Relaxed crystal structures

TlBr (F-43m), relaxed in r2SCAN+rVV10:
{"group": "F-43m", "cell": {"a": 7.35}, "sites": [["Tl", "4a", 0, 0, 0], ["Br", "4c", 0.25, 0.25, 0.25]]}

Tl4ICl3 (Pm), relaxed in r2SCAN+rVV10:
{"group": "Pm", "cell": {"a": 8.321, "b": 4.761, "c": 6.463, "beta": 90.79}, "sites": [["Tl", "1a", 0.815, 0, 0.697], ["Tl", "1a", 0.3099, 0, 0.8222], ["Tl", "1b", 0.1701, 0.5, 0.2015], ["Tl", "1b", 0.7204, 0.5, 0.2808], ["Cl", "1a", 0.935, 0, 0.1316], ["I", "1a", 0.4417, 0, 0.3562], ["Cl", "1b", 0.0748, 0.5, 0.6467], ["Cl", "1b", 0.579, 0.5, 0.857]]}

Tl3BrCl2 (P-3m1), relaxed in r2SCAN+rVV10:
{"group": "P-3m1", "cell": {"a": 5.429, "c": 6.699}, "sites": [["Br", "1a", 0, 0, 0], ["Cl", "2d", "1/3", "2/3", 0.6625], ["Tl", "1b", 0, 0, 0.5], ["Tl", "2d", "1/3", "2/3", 0.1789]]}

Tl2BrCl (I41md), relaxed in r2SCAN+rVV10:
{"group": "I4_1md", "cell": {"a": 4.538, "c": 24.377}, "sites": [["Tl", "4a", 0, 0, 0.069], ["Cl", "4a", 0, 0, 0.9477], ["Tl", "4a", 0, 0, 0.4308], ["Br", "4a", 0, 0, 0.5564]]}
